Relaxed structures: Amm2 BaTiO3(010) on P63/m Si3N4(10-10)

2 cells of BaTiO3(010) on 2 of Si3N4(10-10), with [001] along [0001]; the film is strained by +2.1% and −4.4% in the plane and +2.2% along its normal. The learned potential PET-MAD placed the film on the substrate, for up to three pairs of terminations. DFT then relaxed up to 6 Å on each side of the interface, with the rest of the substrate held and the rest of the film rigid, and the same atoms of each slab alone.

The interface (14 Ba, 48 N, 42 O, 36 Si and 14 Ti atoms), relaxed in r2SCAN+rVV10:
154
Lattice="5.8054 0 0 0 7.5971 0 0 0 53.76" pbc="T T F"
N 2.179 3.792 7.033
N 5.082 3.792 7.033
N 2.175 6.566 7.151
N 5.078 6.566 7.151
Si 0.724 7.366 7.213
Si 3.627 7.366 7.213
N 0.725 1.39 7.335
N 3.628 1.39 7.335
Si 2.177 2.332 7.739
Si 5.08 2.332 7.739
Si 2.178 5.009 8.107
Si 5.08 5.009 8.107
N 0.726 5.274 9.062
N 3.629 5.274 9.062
N 2.177 2.349 9.496
N 5.08 2.349 9.496
Si 0.726 2.409 10.438
Si 3.629 2.409 10.438
Si 0.724 5.399 10.799
Si 3.627 5.399 10.799
N 2.175 6.233 11.241
N 5.078 6.233 11.241
N 0.725 1.015 11.457
N 3.628 1.015 11.457
N 0.725 3.803 11.463
N 3.628 3.803 11.463
Si 2.177 0.215 11.95
Si 5.08 0.215 11.95
Si 0.726 3.583 13.185
Si 3.628 3.583 13.185
N 2.177 0 13.664
N 5.08 0 13.664
N 2.177 2.776 13.685
N 5.08 2.776 13.685
N 0.726 5.169 13.886
N 3.628 5.169 13.886
Si 2.177 6.005 14.335
Si 5.08 6.005 14.335
Si 2.177 1.377 14.708
Si 5.08 1.377 14.708
N 0.726 1.406 15.656
N 3.628 1.406 15.656
N 2.177 6.191 16.058
N 5.08 6.191 16.058
Si 0.726 6.22 17.007
Si 3.628 6.22 17.007
Si 0.726 1.592 17.38
Si 3.628 1.592 17.38
N 2.177 2.428 17.829
N 5.08 2.428 17.829
N 0.726 4.821 18.03
N 3.628 4.821 18.03
N 0.726 0 18.05
N 3.628 0 18.05
Si 2.177 4.014 18.529
Si 5.08 4.014 18.529
Si 0.726 7.382 19.765
Si 3.628 7.382 19.765
N 5.081 3.806 20.232
N 5.082 6.577 20.238
N 2.174 3.782 20.283
N 2.174 6.581 20.251
N 0.717 1.366 20.464
N 3.633 1.365 20.488
Si 2.167 2.172 20.932
Si 5.086 2.226 20.918
Si 2.174 5.2 21.295
Si 5.084 5.19 21.275
N 0.718 5.25 22.229
N 3.638 5.277 22.203
N 5.104 2.486 22.618
N 2.145 2.119 22.728
Si 3.679 2.606 23.581
Si 0.66 2.638 23.704
Si 0.712 5.413 23.998
Si 3.651 5.428 23.957
Si 2.151 0.479 24.062
N 2.179 6.394 24.254
N 5.08 6.33 24.433
N 3.64 1.128 24.53
N 0.695 1.127 24.64
N 3.589 3.899 24.571
N 0.802 3.921 24.714
Si 5.047 0.302 25.126
O 4.817 0.498 26.731
Ba 2.844 2.796 26.818
O 4.373 4.706 27.14
O 0.282 2.649 28.035
O 0.399 6.451 28.234
Ba 3.005 6.515 28.196
Ti 5.662 4.559 28.282
Ti 0.03 0.802 28.377
O 4.528 0.782 29.55
O 1.611 0.84 29.605
O 1.756 4.498 29.573
O 4.618 4.6 29.762
Ti 2.878 0.811 31.041
Ti 2.908 4.539 30.968
O 3.116 6.505 30.989
Ba 0.106 2.702 31.115
O 3.183 2.657 31.147
Ba 0.119 6.462 31.129
O 1.669 0.779 32.425
O 1.673 4.582 32.403
O 4.582 0.762 32.564
O 4.583 4.596 32.602
Ti 5.804 0.794 33.958
O 0.263 2.676 33.958
Ba 3.006 2.68 33.957
Ti 5.804 4.593 33.958
O 0.263 6.474 33.958
Ba 3.006 6.479 33.957
O 4.591 0.769 35.354
O 4.591 4.567 35.354
O 1.688 0.768 35.459
O 1.688 4.567 35.459
Ti 2.902 0.794 36.855
Ba 0.103 2.68 36.853
O 3.165 2.676 36.854
Ti 2.902 4.593 36.855
Ba 0.103 6.479 36.853
O 3.165 6.474 36.854
O 1.689 0.769 38.25
O 1.689 4.567 38.25
O 4.591 0.768 38.355
O 4.591 4.567 38.355
Ba 3.006 2.68 39.749
Ba 3.006 6.479 39.749
Ti 5.804 0.794 39.751
O 0.263 2.676 39.751
Ti 5.804 4.593 39.751
O 0.263 6.474 39.751
O 4.591 0.769 41.147
O 4.591 4.567 41.147
O 1.688 0.768 41.251
O 1.688 4.567 41.251
Ba 0.114 2.673 42.617
Ba 0.114 6.472 42.617
Ti 2.899 0.774 42.665
O 3.163 2.671 42.654
Ti 2.899 4.573 42.665
O 3.163 6.469 42.654
O 1.71 0.773 44.071
O 4.554 0.771 44.076
O 1.71 4.571 44.071
O 4.554 4.57 44.076
Ti 5.653 0.775 45.519
Ti 5.653 4.574 45.519
O 0.351 2.673 45.642
Ba 2.99 2.673 45.603
O 0.351 6.471 45.642
Ba 2.99 6.472 45.603
O 4.408 0.774 46.722
O 4.408 4.573 46.722

The strained slab of Amm2 BaTiO3(010) alone (14 Ba, 42 O and 14 Ti atoms), relaxed in r2SCAN+rVV10:
70
Lattice="5.8054 0 0 0 7.5971 0 0 0 33.6" pbc="T T F"
O 4.391 0.781 6.938
O 4.371 4.581 6.944
O 0.323 2.683 8.029
O 0.323 6.478 8.03
Ti 5.632 0.782 8.142
Ba 2.964 2.678 8.064
Ti 5.626 4.58 8.138
Ba 2.962 6.483 8.063
O 1.686 0.782 9.581
O 4.53 0.782 9.586
O 1.689 4.58 9.581
O 4.532 4.58 9.589
Ti 2.879 0.781 10.993
Ba 0.094 2.683 11.032
O 3.142 2.68 11.001
Ti 2.879 4.58 10.991
Ba 0.094 6.48 11.032
O 3.143 6.48 11
O 1.652 0.78 12.386
O 1.652 4.579 12.386
O 4.565 0.781 12.526
O 4.565 4.58 12.527
Ti 5.789 0.794 13.907
O 0.247 2.676 13.907
Ba 2.991 2.68 13.905
Ti 5.789 4.593 13.907
O 0.247 6.475 13.907
Ba 2.991 6.479 13.905
O 4.576 0.769 15.303
O 4.576 4.567 15.303
O 1.673 0.768 15.407
O 1.673 4.567 15.407
Ti 2.886 0.794 16.803
Ba 0.088 2.68 16.802
O 3.15 2.676 16.803
Ti 2.886 4.593 16.803
Ba 0.088 6.479 16.802
O 3.15 6.475 16.803
O 1.673 0.769 18.199
O 1.673 4.567 18.199
O 4.575 0.768 18.304
O 4.575 4.567 18.304
Ti 5.789 0.794 19.7
O 0.247 2.676 19.7
Ba 2.991 2.68 19.698
Ti 5.789 4.593 19.7
O 0.247 6.475 19.7
Ba 2.991 6.479 19.698
O 4.576 0.769 21.096
O 4.576 4.567 21.096
O 1.673 0.768 21.2
O 1.673 4.567 21.2
Ti 2.884 0.774 22.614
Ba 0.099 2.674 22.565
O 3.148 2.671 22.602
Ti 2.884 4.573 22.614
Ba 0.099 6.472 22.565
O 3.148 6.47 22.602
O 1.695 0.773 24.02
O 4.539 0.772 24.025
O 1.695 4.572 24.02
O 4.539 4.57 24.025
Ti 5.638 0.775 25.468
Ti 5.638 4.574 25.468
O 0.336 2.673 25.59
Ba 2.975 2.674 25.552
O 0.336 6.472 25.59
Ba 2.975 6.472 25.552
O 4.393 0.775 26.671
O 4.393 4.573 26.671
